Relaxed surfaces of InAl6Cu7O14 (P63/m)

Miller indices refer to the conventional cell with roughly a = 7.7 Å, c = 11.3 Å. A slab's termination, or an adsorbate's site, needn't be the most stable one. Unless it was free, the lattice is the bulk crystal's, which may come from another functional.

A (11-20) slab (36 Al, 42 Cu, 6 In and 84 O atoms), relaxed in r2SCAN:
168
Lattice="11.3358 0 0 0 13.3562 0 0 0 26.1122" pbc="T T F"
O 6.605 12.924 7.128
O 10.398 12.924 7.128
Cu 8.502 12.962 7.172
Cu 8.502 2.405 7.632
O 6.651 2.407 7.653
O 10.353 2.407 7.653
Al 0.01 11.6 7.841
Al 5.658 11.6 7.841
O 6.649 5.104 7.918
O 10.354 5.104 7.918
Cu 8.502 5.081 7.95
O 0.991 10.166 8.056
Cu 2.834 10.205 8.108
O 4.677 10.166 8.056
Al 5.906 0.915 8.244
Al 11.097 0.915 8.244
O 6.695 8.501 8.625
O 10.308 8.501 8.625
Al 5.875 3.688 8.711
Al 11.129 3.688 8.711
Cu 8.502 8.472 8.718
O 0.968 12.871 8.7
O 4.7 12.871 8.7
Cu 2.834 12.837 8.812
In 5.871 6.674 8.997
In 11.133 6.674 8.997
O 0.936 2.225 9.161
O 4.732 2.225 9.161
Cu 2.834 2.224 9.279
O 6.636 11.179 9.288
Cu 8.502 11.18 9.316
O 10.368 11.179 9.288
O 0.97 4.941 9.683
O 4.698 4.941 9.683
Al 0.037 9.562 9.67
Al 5.631 9.562 9.67
Cu 2.834 4.934 9.776
O 6.659 0.621 9.895
Cu 8.502 0.623 9.901
O 10.345 0.621 9.895
O 0.993 8.032 10.279
Cu 2.834 8.016 10.33
O 4.675 8.032 10.279
O 6.644 3.495 10.371
Cu 8.502 3.505 10.388
O 10.36 3.495 10.371
Al 0.012 12.398 10.365
Al 5.656 12.398 10.365
O 0.975 10.828 10.849
Cu 2.834 10.809 10.843
O 4.693 10.828 10.849
Al 0.024 1.968 10.872
Al 5.644 1.968 10.872
O 6.654 6.316 10.98
Cu 8.502 6.322 11.012
O 10.35 6.316 10.98
O 1.006 0.382 11.257
Cu 2.834 0.385 11.308
O 4.662 0.382 11.257
Al 0.024 4.782 11.421
Al 5.643 4.782 11.421
O 6.618 9.184 11.394
Cu 8.502 9.175 11.379
O 10.385 9.184 11.394
Al 0.005 7.623 11.94
Al 5.663 7.623 11.94
O 6.661 11.923 11.876
Cu 8.502 11.925 11.897
O 10.342 11.923 11.876
O 0.977 3.212 11.965
Cu 2.834 3.232 11.971
O 4.691 3.212 11.965
O 6.654 1.787 12.481
Cu 8.502 1.786 12.491
O 10.349 1.787 12.481
O 0.971 6.047 12.481
O 4.697 6.047 12.481
Cu 2.834 6.053 12.489
Al 0.002 10.399 12.473
Al 5.666 10.399 12.473
O 0.952 8.865 13.033
Cu 2.834 8.86 13.032
O 4.716 8.865 13.033
In 0 0 13.056
In 5.668 0 13.056
O 6.62 4.491 13.079
Cu 8.502 4.496 13.08
O 10.384 4.491 13.079
Al 5.67 2.957 13.64
Al 11.334 2.957 13.64
O 6.639 7.309 13.631
Cu 8.502 7.304 13.623
O 10.364 7.309 13.631
O 0.987 11.569 13.631
Cu 2.834 11.57 13.621
O 4.681 11.569 13.631
O 6.645 10.144 14.147
Cu 8.502 10.125 14.141
O 10.359 10.144 14.147
O 0.994 1.433 14.236
Cu 2.834 1.432 14.215
O 4.674 1.433 14.236
Al 5.673 5.733 14.172
Al 11.331 5.733 14.172
O 0.95 4.173 14.718
Cu 2.834 4.181 14.733
O 4.717 4.173 14.718
Al 5.692 8.574 14.692
Al 11.311 8.574 14.692
Cu 8.502 12.972 14.804
O 6.674 12.975 14.855
O 10.33 12.975 14.855
O 0.986 7.04 15.132
Cu 2.834 7.034 15.1
O 4.682 7.04 15.132
Al 5.692 11.388 15.24
Al 11.312 11.388 15.24
O 6.643 2.528 15.263
Cu 8.502 2.547 15.269
O 10.361 2.528 15.263
Al 5.68 0.958 15.747
Al 11.324 0.958 15.747
O 0.976 9.861 15.741
Cu 2.834 9.852 15.724
O 4.692 9.861 15.741
O 6.661 5.324 15.833
Cu 8.502 5.34 15.783
O 10.342 5.324 15.833
O 0.991 12.735 16.217
Cu 2.834 12.733 16.212
O 4.677 12.735 16.217
Cu 8.502 8.423 16.336
Al 5.705 3.794 16.442
Al 11.299 3.794 16.442
O 6.638 8.415 16.429
O 10.366 8.415 16.429
O 0.968 2.177 16.824
Cu 2.834 2.177 16.796
O 4.7 2.177 16.824
Cu 8.502 11.132 16.833
O 6.603 11.131 16.951
O 10.4 11.131 16.951
In 0.203 6.683 17.115
In 5.465 6.683 17.115
Cu 8.502 0.519 17.3
O 6.636 0.486 17.412
O 10.368 0.486 17.412
Cu 2.834 4.885 17.394
Al 0.207 9.668 17.402
Al 5.461 9.668 17.402
O 1.028 4.855 17.487
O 4.64 4.855 17.487
Al 0.239 12.442 17.868
Al 5.429 12.442 17.868
Cu 8.502 3.151 18.005
O 6.659 3.191 18.056
O 10.345 3.191 18.056
O 0.981 8.252 18.194
Cu 2.834 8.275 18.162
O 4.686 8.252 18.194
Al 5.678 1.756 18.271
Al 11.326 1.756 18.271
O 0.983 10.95 18.459
O 4.685 10.95 18.459
Cu 2.834 10.952 18.481
Cu 2.834 0.394 18.94
O 0.937 0.432 18.984
O 4.731 0.432 18.984

A (10-10) slab (24 Al, 28 Cu, 4 In and 56 O atoms), relaxed in r2SCAN with the first 40 atoms held:
112
Lattice="7.7112 0 0 0 11.3358 0 0 0 27.3475" pbc="T T F"
O 7.142 0.97 11.442
Cu 7.152 2.834 11.442
O 7.142 4.698 11.442
O 5.692 6.662 11.729
Cu 5.681 8.502 11.733
O 5.692 10.342 11.729
In 3.856 0 12.089
In 3.856 5.668 12.089
O 2.02 0.994 12.449
Cu 2.03 2.834 12.446
O 2.02 4.674 12.449
O 0.569 6.638 12.736
Cu 0.559 8.502 12.736
O 0.569 10.365 12.736
Al 6.661 5.672 13.049
Al 6.661 11.332 13.049
O 5.085 0.994 13.499
Cu 5.077 2.834 13.492
O 5.085 4.674 13.499
Cu 3.252 8.502 13.848
O 3.249 6.662 13.859
O 3.249 10.342 13.859
Al 1.622 5.672 14.039
Al 1.622 11.332 14.039
O 0 0.949 14.315
Cu 0 2.834 14.315
O 0 4.719 14.315
O 6.059 6.638 14.612
Cu 6.064 8.502 14.621
O 6.059 10.365 14.612
Al 4.427 0.004 14.998
Al 4.427 5.664 14.998
O 2.773 0.97 15.259
Cu 2.768 2.834 15.268
O 2.773 4.698 15.259
O 1.083 6.638 15.597
Cu 1.088 8.502 15.589
O 1.083 10.365 15.597
Al 7.14 5.672 15.858
Al 7.14 11.332 15.858
O 7.034 6.603 7.082
Cu 7.067 8.502 7.13
O 7.034 10.4 7.082
O 4.137 0.954 7.54
O 4.137 4.714 7.54
Al 5.617 0.007 7.609
Cu 4.164 2.834 7.598
Al 5.617 5.661 7.609
O 2.109 6.652 7.956
Cu 2.089 8.502 7.981
O 2.109 10.352 7.956
Al 0.537 5.908 8.341
Al 0.537 11.096 8.341
O 6.755 0.968 8.633
O 6.755 4.7 8.633
Cu 6.707 2.834 8.745
Al 3.259 0.017 9.015
Al 3.259 5.651 9.015
O 4.946 6.657 8.959
Cu 4.976 8.502 9
O 4.946 10.347 8.959
O 1.642 0.974 9.445
O 1.642 4.694 9.445
Cu 1.626 2.834 9.495
O 7.678 6.641 9.919
Cu 7.694 8.502 9.927
O 7.678 10.363 9.919
Al 6.086 0.021 10.213
Al 6.086 5.647 10.213
O 4.464 0.994 10.298
Cu 4.458 2.834 10.303
O 4.464 4.674 10.298
O 2.626 6.641 10.662
Cu 2.629 8.502 10.664
O 2.626 10.363 10.662
Al 1.076 0.007 11.116
Al 1.076 5.661 11.116
O 5.523 0.95 16.226
Cu 5.522 2.834 16.23
O 5.523 4.718 16.226
O 3.852 6.631 16.534
Cu 3.86 8.502 16.535
O 3.852 10.373 16.534
Al 2.206 5.674 16.764
Al 2.206 11.33 16.764
O 0.612 1.006 17.004
Cu 0.616 2.834 16.961
O 0.612 4.662 17.004
Cu 6.583 8.502 17.427
O 6.558 6.648 17.457
O 6.558 10.356 17.457
Al 4.97 5.713 17.834
Al 4.97 11.291 17.834
O 3.312 0.977 17.995
Cu 3.307 2.834 17.962
O 3.312 4.691 17.995
Cu 1.672 8.502 18.268
O 1.665 6.647 18.391
O 1.665 10.357 18.391
In 0.003 0.298 18.929
In 0.003 5.37 18.929
Cu 5.884 2.834 18.97
O 5.849 1.039 19.069
O 5.849 4.629 19.069
Cu 4.223 8.502 19.285
Al 2.816 5.688 19.406
O 4.256 6.663 19.357
O 4.256 10.34 19.357
Al 2.816 11.315 19.406
O 1.599 0.955 20.235
Cu 1.631 2.834 20.163
O 1.599 4.713 20.235
